Relaxed structures: amorphous SiO2/HfO2 with an oxide layer of 75% Dy and 25% P

Each slab has the added oxide between SiO2 below and HfO2 above. Learned potentials melted, quenched and relaxed it. DFT then relaxed only its middle, for up to 12 steps.

A slab (Dy6Hf24O110P2Si24), relaxed in r2SCAN:
166
Lattice="10.5 0 0 0 10.5 0 0 0 29" pbc="T T F"
O 8.124 0.929 5.145
O 9.106 3.44 5.346
O 7.974 6.078 5.289
O 0.269 1.223 5.417
O 7.489 8.835 5.362
O 5.513 0.102 5.458
Si 9.298 1.867 5.783
Si 7.098 10.354 5.807
O 2.879 0.58 5.957
Si 7.268 7.373 6.043
O 4.642 2.486 6.05
Si 8.251 4.642 6.068
O 5.643 7.14 6.082
O 1.047 9.253 6.222
Si 1.318 0.357 6.338
Si 4.408 0.924 6.342
O 6.774 4.021 6.268
O 4.247 4.987 6.305
O 2.831 7.26 6.401
Si 5.257 3.793 6.737
Si 4.265 6.544 6.725
Si 1.547 7.996 7.128
O 7.22 0.104 7.419
O 9.171 1.807 7.404
O 0.276 7.023 7.411
O 9.016 5.047 7.457
O 8.074 7.434 7.476
O 4.71 0.629 7.932
O 1.049 0.831 7.875
Si 9.333 6.546 8.031
O 5.75 8.758 8.235
O 5.366 3.629 8.349
O 4.401 6.579 8.347
O 2.059 8.61 8.536
Si 6.03 10.327 8.473
Si 10.263 1.562 8.556
O 2.837 3.448 8.909
O 0.213 2.938 9.268
Si 5.315 7.531 9.274
O 9.776 0.482 9.646
Si 4.318 3.608 9.584
O 9.256 7.035 9.593
O 6.408 0.407 9.875
Si 1.632 3.168 9.972
Si 2.61 8.175 10.006
O 6.364 6.549 10.07
O 2.106 6.664 10.173
O 4.222 8.281 10.217
O 4.072 4.897 10.576
O 4.659 2.4 10.656
O 2.188 1.912 10.802
Si 8.65 7.868 10.887
O 1.463 4.388 11.037
O 7.293 8.841 11.027
Si 9.832 0.116 11.235
Si 2.658 5.511 11.172
O 2.096 9.028 11.333
O 9.778 8.957 11.323
Si 6.933 10.426 11.307
Si 6.754 5.821 11.545
O 7.061 4.216 11.646
O 8.334 0.714 11.677
Si 3.526 1.823 11.693
O 8.275 6.566 11.845
O 0.387 0.9 12.078
O 3.502 0.305 12.261
O 6.037 0.748 12.34
O 2.761 6.049 12.649
O 5.693 6.255 12.632
P 2.865 9.452 12.649
Hf 7.146 2.464 12.796
O 3.436 2.77 13.008
O 3.999 8.526 12.999
O 8.938 3.032 13.451
Dy 9.686 5.067 13.516
O 1.893 9.597 13.81
Hf 4.215 6.666 13.942
Dy 0.313 1.842 13.979
O 9.563 10.389 14.06
O 5.843 3.102 14.154
Si 4.22 3.212 14.394
O 7.545 8.951 14.433
O 7.378 1.002 14.549
O 0.755 4.117 14.525
O 8.472 6.338 14.716
O 3.84 4.733 14.792
P 8.292 10.282 14.834
O 5.871 6.964 15.216
Si 7.424 7.474 15.2
O 2.946 7.376 15.398
O 3.924 2.069 15.519
O 0.878 0.799 15.845
Hf 1.653 8.901 15.838
O 0.416 7.291 16.017
Dy 1.95 5.34 16.169
O 8.521 10.314 16.338
Dy 6.252 1.838 16.363
O 7.718 7.684 16.769
O 3.071 9.938 16.902
Hf 2.431 1.541 16.994
Hf 9.421 6.537 17.313
O 2.521 3.483 17.388
O 5.744 3.681 17.357
O 0.167 4.965 17.401
Dy 5.906 6.244 17.397
O 0.52 9.395 17.634
O 5.929 0.228 17.668
Hf 9.849 0.552 17.742
O 7.839 5.25 17.698
O 3.886 5.484 17.792
O 8.159 2.019 17.974
O 0.782 1.753 18.31
O 3.726 1.496 18.55
O 4.72 7.865 18.559
Hf 4.188 9.883 18.692
Hf 4.283 3.497 18.781
O 1.841 7.087 18.864
O 9.616 7.359 19.023
Dy 0.718 3.78 19.099
Hf 7.454 3.86 19.07
Hf 7.119 0.68 19.351
Hf 0.659 8.502 19.434
Hf 3.578 6.49 19.468
O 9.136 10.313 19.46
O 6.087 2.367 19.609
O 5.675 4.93 19.693
O 2.433 9.6 19.797
O 9.226 4.171 19.867
O 2.654 4.544 19.861
O 5.776 9.886 19.956
O 0.548 0.821 21.495
O 4.048 0.828 21.492
O 7.548 0.828 21.494
O 0.551 6.071 21.499
O 4.048 6.079 21.497
O 7.547 6.08 21.499
O 0.55 3.545 21.69
O 4.049 3.553 21.693
O 7.552 3.554 21.687
O 0.548 8.795 21.68
O 4.049 8.802 21.694
O 7.547 8.802 21.693
Hf 2.298 4.666 21.982
Hf 5.8 4.67 21.978
Hf 9.302 4.668 21.981
Hf 2.297 9.915 21.974
Hf 5.798 9.918 21.98
Hf 9.299 9.917 21.975
Hf 0.548 2.077 23.081
Hf 4.047 2.08 23.078
Hf 7.549 2.084 23.076
Hf 0.548 7.332 23.079
Hf 4.048 7.33 23.083
Hf 7.548 7.333 23.084
O 2.297 0.785 23.446
O 5.795 0.79 23.449
O 9.297 0.787 23.447
O 2.296 3.227 23.51
O 5.801 3.23 23.502
O 9.299 3.229 23.507
O 2.301 6.038 23.453
O 5.796 6.039 23.452
O 9.299 6.039 23.452
O 2.293 8.48 23.505
O 5.799 8.481 23.511
O 9.302 8.482 23.503

A slab (Dy6Hf24O110P2Si24), relaxed in r2SCAN:
166
Lattice="10.5 0 0 0 10.5 0 0 0 29" pbc="T T F"
O 7.371 4.934 5.133
O 4.651 5.591 5.105
O 2.756 3.813 5.341
O 6.246 7.569 5.32
O 1.428 1.684 5.38
O 9.384 2.866 5.375
O 9.777 0.232 5.644
Si 6.162 5.963 5.622
O 4.251 1.66 5.807
Si 10.389 1.69 5.949
Si 3.29 5.213 5.924
O 2.093 6.323 5.936
O 6.211 10.37 5.946
Si 2.782 2.344 6.029
O 6.855 2.518 5.985
Si 8.045 3.649 5.961
O 8.3 8.687 6.093
O 0.492 8.458 6.283
Si 6.706 8.83 6.266
Si 5.757 1.38 6.42
Si 9.676 9.382 6.528
Si 1.117 7.121 6.974
O 6.214 5.723 7.228
O 8.59 4.231 7.401
O 3.717 4.89 7.454
O 10.267 6.33 7.46
O 10.495 1.789 7.58
O 2.528 2.356 7.648
O 6.161 8.542 7.763
O 5.701 1.542 8.033
O 9.468 9.701 8.099
Si 9.78 4.975 8.227
O 2.06 7.514 8.246
O 0.676 4.146 8.265
Si 5.046 5.304 8.259
Si 1.121 2.605 8.422
O 4.602 6.69 8.927
O 5.632 4.083 9.106
Si 5.415 8.074 9.108
Si 5.537 2.482 9.342
O 4.394 9.267 9.464
Si 9.761 9.503 9.649
O 9.242 5.425 9.689
O 0.864 9.367 9.693
Si 1.703 8.011 9.752
O 1.464 2.183 9.966
O 4.092 2.258 10.003
O 9.119 8.091 10.166
O 6.722 2.075 10.364
O 9.33 0.254 10.548
O 0.844 6.791 10.518
O 6.228 7.638 10.494
Si 9.681 6.653 10.665
Si 2.809 1.905 10.89
O 2.757 8.295 10.93
Si 4.061 9.623 11.048
O 2.963 0.33 11.326
O 5.516 10.425 11.28
Si 6.39 1.187 11.688
O 4.248 5.971 11.65
Si 5.366 7.087 11.774
Si 9.301 0.641 12.136
O 2.77 2.876 12.231
O 9.36 6.325 12.192
O 4.577 8.513 12.315
O 7.735 0.814 12.495
Dy 2.35 6.629 12.492
O 10.16 1.914 12.555
O 5.508 2.057 12.692
O 9.821 9.834 12.954
O 6.297 6.821 13.089
Dy 1.078 2.947 13.69
O 0.931 5.151 13.826
O 0.715 7.806 13.841
Hf 4.308 2.9 13.912
Hf 9.745 6.247 14.148
O 5.499 4.49 14.238
O 3.319 6.895 14.346
Si 10.227 9.027 14.274
O 2.577 1.42 14.437
Si 6.436 5.769 14.384
Dy 4.823 8.415 14.499
O 7.998 5.419 14.599
O 8.985 8.105 14.862
O 3.024 3.883 15.211
O 6.472 9.698 15.304
O 5.202 1.964 15.546
O 0.244 9.989 15.456
O 5.98 6.839 15.559
O 3.165 9.504 15.722
Dy 2.183 5.831 15.821
O 0.297 2.341 15.859
Hf 1.813 0.601 15.966
O 8.323 2.064 16.222
Hf 6.683 0.839 16.298
O 10.456 6.059 16.377
Dy 7.564 8.034 16.557
P 9.671 2.299 16.902
Dy 4.15 3.185 17.081
O 3.07 7.464 17.224
P 3.318 8.937 17.197
O 2.6 1.685 17.474
O 4.758 9.348 17.53
O 7.681 9.98 17.633
O 2.718 4.752 17.714
O 7.809 6.091 17.657
O 9.664 3.584 17.792
O 9.991 1.133 17.878
O 2.278 9.76 17.982
O 5.878 1.261 18.185
Hf 9.681 6.05 18.176
O 5.917 4.069 18.331
O 9.623 8.061 18.384
O 6.299 7.834 18.896
Hf 9.472 9.93 18.986
Hf 6.344 5.878 19.219
Hf 6.024 9.741 19.167
Hf 2.488 0.995 19.388
O 3.832 2.734 19.476
Hf 2.564 4.379 19.562
O 7.978 2.46 19.736
Hf 6.036 2.587 19.659
O 1.2 2.657 19.722
O 0.492 5.114 19.764
Hf 9.779 3.217 19.902
O 4.302 0.03 19.997
O 8.028 5.185 20.021
O 4.355 5.349 20.025
O 0.716 10.492 19.962
O 7.825 10.209 20.067
O 2.582 1.448 21.63
O 6.077 1.446 21.625
O 9.586 1.449 21.623
O 2.583 6.696 21.627
O 6.08 6.697 21.627
O 9.583 6.7 21.624
O 2.581 4.174 21.82
O 6.078 4.176 21.816
O 9.579 4.178 21.817
O 2.583 9.423 21.819
O 6.079 9.425 21.823
O 9.582 9.429 21.819
Hf 0.833 0.045 22.111
Hf 4.33 0.044 22.116
Hf 7.83 0.043 22.11
Hf 0.83 5.294 22.11
Hf 4.329 5.295 22.112
Hf 7.829 5.295 22.11
Hf 2.58 2.71 23.212
Hf 6.078 2.709 23.206
Hf 9.58 2.708 23.205
Hf 2.58 7.959 23.21
Hf 6.08 7.958 23.211
Hf 9.581 7.961 23.207
O 0.83 1.42 23.582
O 4.331 1.421 23.585
O 7.831 1.419 23.576
O 0.828 3.861 23.636
O 4.33 3.862 23.638
O 7.827 3.859 23.632
O 0.831 6.671 23.578
O 4.33 6.67 23.582
O 7.832 6.67 23.579
O 0.831 9.113 23.636
O 4.329 9.111 23.642
O 7.831 9.11 23.636

A slab (Dy6Hf24O110P2Si24), relaxed in r2SCAN:
166
Lattice="10.5 0 0 0 10.5 0 0 0 30" pbc="T T F"
O 0.847 8.879 5.348
O 0.932 1.259 5.564
O 0.265 6.257 5.675
O 2.784 7.264 5.691
Si 1.23 7.497 6.118
Si 0.783 10.255 6.199
O 1.045 3.868 6.269
O 8.918 4.305 6.337
O 5.348 8.243 6.301
O 4.71 5.647 6.428
Si 4.135 7.156 6.547
Si 10.377 4.962 6.582
Si 1.398 2.364 6.693
O 9.794 10.191 6.796
O 8.168 1.87 6.919
O 2.973 2.084 6.994
O 4.761 0.127 7.085
O 6.418 3.913 7.115
O 2.071 10.156 7.218
Si 7.937 3.423 7.292
O 7.31 9.97 7.3
Si 5.804 9.42 7.369
Si 8.584 0.428 7.543
Si 3.33 0.616 7.624
Si 5.347 4.935 7.744
O 1.03 7.616 7.748
O 0.608 2.029 8.074
O 10.328 5.417 8.144
O 3.703 7.353 8.106
O 4.253 4.157 8.653
O 5.888 6.121 8.766
O 8.192 3.64 8.866
Si 0.256 6.779 8.913
O 5.713 8.797 8.872
O 9.165 0.664 9.064
O 3.46 0.611 9.231
Si 4.938 7.411 9.163
Si 10.486 1.5 9.457
O 9.724 7.732 9.725
O 2.433 2.797 9.991
O 1.393 6.411 9.984
Si 3.735 3.75 10.114
O 1.052 0.599 10.29
Si 2.534 1.229 10.385
O 10.088 2.748 10.391
Si 8.516 3.163 10.417
O 4.314 7.549 10.603
O 7.741 1.86 10.997
O 4.839 2.965 11.049
O 3.134 4.926 11.054
Si 9.567 8.303 11.257
O 8.767 9.678 11.308
O 8.393 4.447 11.428
Si 1.765 5.736 11.363
O 6.224 10.265 11.568
Si 7.67 0.382 11.781
O 3.213 1.118 11.854
O 0.349 5.207 12.012
O 8.763 7.046 12.008
O 0.463 8.369 12.108
Dy 4.692 8.933 12.17
Si 9.267 5.474 12.331
Si 4.207 2.315 12.445
O 2.404 6.634 12.566
O 5.667 7.089 12.802
Si 1.61 7.97 13.217
O 8.054 0.621 13.324
O 3.68 3.557 13.285
O 2.795 9.002 13.377
Dy 4.293 5.603 13.538
O 5.044 1.488 13.589
O 8.873 5.493 13.907
Dy 7.339 7.356 14.023
O 1.008 7.278 14.563
O 5.965 9.115 14.562
Si 4.688 1.593 15.171
O 6.078 6.058 15.23
Dy 7.581 0.188 15.265
O 3.357 5.591 15.535
O 8.659 8.71 15.514
O 4.131 0.064 15.584
O 9.312 3.098 15.551
O 3.457 2.378 15.828
O 6.098 1.895 15.911
Si 5.019 9.201 15.875
Dy 9.513 5.238 15.969
O 9.543 0.709 16.22
O 1.066 2.184 16.242
Hf 1.968 7.032 16.326
O 4.066 7.949 16.251
O 1.091 4.989 16.405
O 1.529 9.082 16.413
P 10.055 2.167 16.482
Hf 2.667 3.912 16.928
Hf 5.007 6.106 16.86
Hf 10.048 9.159 16.891
Dy 2.4 0.476 17.002
O 6.001 9.612 17.084
O 4.765 4.171 17.247
O 7.648 4.619 17.2
O 0.062 7.111 17.258
Hf 6.347 2.851 17.806
O 9.781 2.595 17.946
O 3.087 6.045 18.075
O 0.565 0.158 18.242
O 7.186 1.177 18.403
O 6.38 6.411 18.391
O 2.143 2.788 18.646
P 7.409 5.288 18.619
O 9.153 8.809 18.596
O 3.602 9.972 18.56
O 4.761 2.02 18.702
Hf 5.593 0.041 18.917
O 8.749 5.772 19.1
O 6.83 4.121 19.413
Hf 10.394 6.992 19.376
Hf 0.308 1.584 19.458
O 1.573 8.086 19.72
O 1.035 5.503 20.012
O 6.574 9.353 20.063
Hf 3.43 2.38 20.238
Hf 2.905 6.102 20.209
Hf 8.453 9.508 20.348
Hf 2.826 9.486 20.363
O 1.898 0.955 20.496
O 3.853 4.333 20.645
O 9.498 0.727 20.674
O 4.426 0.632 20.79
O 3.958 7.814 20.752
O 9.47 7.865 20.892
O 8.235 2.551 22.45
O 2.987 2.553 22.453
O 2.982 6.045 22.455
O 8.232 6.045 22.457
O 2.986 9.544 22.456
O 8.234 9.542 22.455
O 0.26 2.548 22.65
O 5.511 2.546 22.645
O 5.51 9.545 22.65
O 0.258 6.047 22.659
O 5.509 6.045 22.652
O 0.26 9.544 22.653
Hf 4.398 0.796 22.939
Hf 9.648 0.796 22.937
Hf 4.394 4.295 22.938
Hf 9.645 4.296 22.942
Hf 4.395 7.794 22.939
Hf 9.645 7.796 22.945
Hf 1.732 2.547 24.037
Hf 6.982 2.547 24.034
Hf 1.731 6.045 24.042
Hf 6.98 6.044 24.04
Hf 1.731 9.544 24.04
Hf 6.98 9.544 24.038
O 3.025 0.798 24.409
O 8.274 0.798 24.404
O 3.023 4.295 24.412
O 8.274 4.295 24.414
O 3.022 7.795 24.41
O 8.272 7.796 24.415
O 0.585 0.797 24.463
O 5.835 0.798 24.463
O 0.583 4.294 24.469
O 5.833 4.294 24.463
O 0.582 7.798 24.473
O 5.832 7.796 24.466
